Relaxed surfaces of HfSc3B7Hg (P-31m)

Miller indices refer to the conventional cell with roughly a = 5.5 Å, c = 31.8 Å. A slab's termination, or an adsorbate's site, needn't be the most stable one. Unless it was free, the lattice is the bulk crystal's, which may come from another functional.

A (0001) slab (42 B, 6 Hf, 6 Hg and 18 Sc atoms), relaxed in r2SCAN:
72
Lattice="5.4656 0 0 -2.7328 4.7333 0 0 0 44.232" pbc="T T F"
Hg 3.643 0 7.436
Hg 0.911 1.579 7.436
Hg -1.821 3.155 7.436
Sc 0 0 9.927
Sc 2.733 1.578 9.923
Sc 0 3.156 9.923
B 1.819 0 11.612
B 3.646 0 11.613
B -0.91 1.576 11.612
B 0.91 1.576 11.613
B -1.823 3.158 11.613
B 1.823 3.158 11.612
Hf 0 0 13.38
Sc 2.733 1.578 13.373
Sc 0 3.156 13.373
B 1.818 0 15.123
B 3.648 0 15.122
B -0.909 1.574 15.123
B 0.909 1.574 15.122
B -1.824 3.159 15.122
B 1.824 3.159 15.123
Hf 0 0 16.87
Sc 2.733 1.578 16.87
Sc 0 3.156 16.87
B 1.818 0 18.621
B 3.648 0 18.621
B -0.909 1.574 18.621
B 0.909 1.574 18.621
B -1.824 3.159 18.621
B 1.824 3.159 18.621
Hf 0 0 20.367
Sc 2.733 1.578 20.368
Sc 0 3.156 20.368
B 1.818 0 22.116
B 3.648 0 22.116
B -0.909 1.574 22.116
B 0.909 1.574 22.116
B -1.824 3.159 22.116
B 1.824 3.159 22.116
Hf 0 0 23.865
Sc 2.733 1.578 23.864
Sc 0 3.156 23.864
B 1.818 0 25.611
B 3.648 0 25.611
B -0.909 1.574 25.611
B 0.909 1.574 25.611
B -1.824 3.159 25.611
B 1.824 3.159 25.611
Hf 0 0 27.362
Sc 2.733 1.578 27.362
Sc 0 3.156 27.362
B 1.818 0 29.11
B 3.648 0 29.109
B -0.909 1.574 29.11
B 0.909 1.574 29.109
B -1.824 3.159 29.109
B 1.824 3.159 29.11
Hf 0 0 30.852
Sc 2.733 1.578 30.859
Sc 0 3.156 30.859
B 1.819 0 32.619
B 3.646 0 32.62
B -0.91 1.576 32.619
B 0.91 1.576 32.62
B -1.823 3.158 32.62
B 1.823 3.158 32.619
Sc 0 0 34.305
Sc 2.733 1.578 34.309
Sc 0 3.156 34.309
Hg 1.823 0 36.796
Hg -0.911 1.579 36.796
Hg 1.821 3.155 36.796
